Relaxed crystal structures

Al2SiO5 (P-1), relaxed in r2SCAN:
{"group": "P-1", "cell": {"a": 7.126, "b": 7.851, "c": 5.572, "alpha": 89.97, "beta": 101.12, "gamma": 106}, "sites": [["Al", "2i", 0.3246, 0.704, 0.458], ["Al", "2i", 0.2972, 0.6988, 0.9504], ["Al", "2i", 0.0996, 0.3864, 0.6405], ["Al", "2i", 0.1115, 0.917, 0.1643], ["Si", "2i", 0.2963, 0.065, 0.7065], ["Si", "2i", 0.2912, 0.3316, 0.1894], ["O", "2i", 0.1094, 0.1468, 0.1289], ["O", "2i", 0.1223, 0.6849, 0.1808], ["O", "2i", 0.2751, 0.4546, 0.9549], ["O", "2i", 0.2833, 0.9354, 0.9352], ["O", "2i", 0.1086, 0.1524, 0.6669], ["O", "2i", 0.1215, 0.6307, 0.6392], ["O", "2i", 0.2823, 0.4453, 0.4289], ["O", "2i", 0.2911, 0.9467, 0.4656], ["O", "2i", 0.501, 0.2751, 0.2445], ["O", "2i", 0.5017, 0.2309, 0.7558]]}

HfB2O5 (P21/c), relaxed in PBEsol:
{"group": "P2_1/c", "cell": {"a": 4.377, "b": 6.9, "c": 8.964, "beta": 90.7}, "sites": [["Hf", "4e", 0.999, 0.1123, 0.3293], ["B", "4e", 0.4731, 0.2711, 0.0765], ["B", "4e", 0.5356, 0.4128, 0.3331], ["O", "4e", 0.2312, 0.4036, 0.0319], ["O", "4e", 0.6537, 0.278, 0.4452], ["O", "4e", 0.6966, 0.3448, 0.1918], ["O", "4e", 0.3291, 0.105, 0.1507], ["O", "4e", 0.2119, 0.4093, 0.3204]]}

Al2GeO5 (C2/c), relaxed in r2SCAN:
{"group": "C2/c", "cell": {"a": 9.491, "b": 4.831, "c": 6.77, "beta": 111.69}, "sites": [["Ge", "4a", 0, 0, 0], ["Al", "8f", 0.1318, 0.5111, 0.2216], ["O", "4e", 0, 0.2002, 0.25], ["O", "8f", 0.1871, 0.151, 0.6536], ["O", "8f", 0.4174, 0.1615, 0.0513]]}

Cr2GeO5 (C2/c), relaxed in r2SCAN:
{"group": "C2/c", "cell": {"a": 9.67, "b": 4.988, "c": 7.019, "beta": 112.16}, "sites": [["Ge", "4a", 0, 0, 0], ["Cr", "8f", 0.124, 0.5104, 0.2175], ["O", "4e", 0, 0.1873, 0.25], ["O", "8f", 0.1835, 0.1482, 0.6479], ["O", "8f", 0.4185, 0.171, 0.0494]]}

MnAl2O5 (C2/c), relaxed in r2SCAN:
{"group": "C2/c", "cell": {"a": 9.518, "b": 4.809, "c": 6.747, "beta": 111.57}, "sites": [["Mn", "4a", 0, 0, 0], ["Al", "8f", 0.1317, 0.5112, 0.2203], ["O", "4e", 0, 0.1997, 0.25], ["O", "8f", 0.1886, 0.1526, 0.6535], ["O", "8f", 0.4179, 0.1605, 0.0518]]}

Al2TiO5 (C2/c), relaxed in r2SCAN:
{"group": "C2/c", "cell": {"a": 9.548, "b": 4.908, "c": 6.871, "beta": 111.14}, "sites": [["Ti", "4a", 0, 0, 0], ["Al", "8f", 0.1308, 0.5081, 0.2175], ["O", "4e", 0, 0.2072, 0.25], ["O", "8f", 0.1916, 0.1574, 0.6589], ["O", "8f", 0.4168, 0.1554, 0.0548]]}

Sc2HfO5 (C2/c), relaxed in r2SCAN:
{"group": "C2/c", "cell": {"a": 10.765, "b": 5.348, "c": 7.378, "beta": 111.6}, "sites": [["Hf", "4a", 0, 0, 0], ["Sc", "8f", 0.1349, 0.4963, 0.2296], ["O", "4e", 0, 0.8053, 0.25], ["O", "8f", 0.1846, 0.1551, 0.1548], ["O", "8f", 0.0779, 0.6628, -0.0519]]}

Y2HfO5 (C2/c), relaxed in r2SCAN:
{"group": "C2/c", "cell": {"a": 11.598, "b": 5.391, "c": 7.452, "beta": 110.8}, "sites": [["Hf", "4a", 0, 0, 0], ["Y", "8f", 0.1656, 0.5379, 0.3161], ["O", "4e", 0, 0.8208, 0.25], ["O", "8f", 0.1594, 0.2286, 0.1144], ["O", "8f", 0.1225, 0.7263, 0.0077]]}

Be2TeO5 (C2/c), relaxed in r2SCAN:
{"group": "C2/c", "cell": {"a": 9.729, "b": 4.854, "c": 7.028, "beta": 109.75}, "sites": [["Te", "4a", 0, 0, 0], ["Be", "8f", 0.2742, 0.1644, 0.1573], ["O", "4e", 0, 0.174, 0.25], ["O", "8f", 0.191, 0.1393, 0.6523], ["O", "8f", 0.3811, 0.1993, 0.0257]]}

Al2GeO5 (P-1), relaxed in r2SCAN:
{"group": "P-1", "cell": {"a": 5.641, "b": 7.261, "c": 8.03, "alpha": 73.91, "beta": 89.86, "gamma": 78.86}, "sites": [["Al", "2i", 0.0446, 0.3177, 0.2971], ["Al", "2i", 0.1409, 0.9025, 0.3898], ["Al", "2i", 0.3392, 0.1078, 0.0885], ["Al", "2i", 0.4484, 0.7083, 0.6974], ["Ge", "2i", 0.2059, 0.7015, 0.066], ["Ge", "2i", 0.309, 0.2944, 0.6679], ["O", "2i", 0.048, 0.2918, 0.0597], ["O", "2i", 0.0583, 0.2833, 0.5475], ["O", "2i", 0.1367, 0.8826, 0.631], ["O", "2i", 0.1639, 0.8989, 0.159], ["O", "2i", 0.2519, 0.5117, 0.7326], ["O", "2i", 0.258, 0.4882, 0.2438], ["O", "2i", 0.3215, 0.1185, 0.3183], ["O", "2i", 0.3732, 0.1029, 0.8625], ["O", "2i", 0.4425, 0.7256, 0.4607], ["O", "2i", 0.4465, 0.7171, 0.9284]]}

Al2GeO5 (Pnma), relaxed in r2SCAN:
{"group": "Pbnm", "cell": {"a": 7.637, "b": 7.805, "c": 5.893}, "sites": [["Al", "4a", 0, 0, 0], ["Al", "4c", 0.1562, 0.3403, 0.25], ["Ge", "4c", 0.1444, 0.338, 0.75], ["O", "4c", 0.3591, 0.4184, 0.75], ["O", "4c", 0.3685, 0.4224, 0.25], ["O", "4c", 0.5065, -0.0027, 0.75], ["O", "8d", 0.1282, 0.2143, 0.4995]]}

MnAl2O5 (Cmcm), relaxed in r2SCAN:
{"group": "Cmcm", "cell": {"a": 3.635, "b": 9.231, "c": 9.301}, "sites": [["Al", "8f", 0, 0.1405, 0.062], ["Mn", "4c", 0, 0.8114, 0.25], ["O", "4c", 0, 0.2489, 0.25], ["O", "8f", 0, 0.0491, 0.6156], ["O", "8f", 0, 0.3134, 0.5753]]}

MnAl2O5 (Cc), relaxed in r2SCAN:
{"group": "Cc", "cell": {"a": 9.466, "b": 4.812, "c": 6.78, "beta": 111.45}, "sites": [["Al", "4a", 0, -0.0049, 0], ["Mn", "4a", 0.127, 0.5031, 0.2135], ["Al", "4a", 0.869, 0.4972, 0.7773], ["O", "4a", 0.0006, 0.1986, 0.2473], ["O", "4a", 0.1888, 0.1587, 0.6523], ["O", "4a", 0.8127, 0.8471, 0.3419], ["O", "4a", 0.4211, 0.1552, 0.0544], ["O", "4a", 0.5882, 0.8334, 0.948]]}
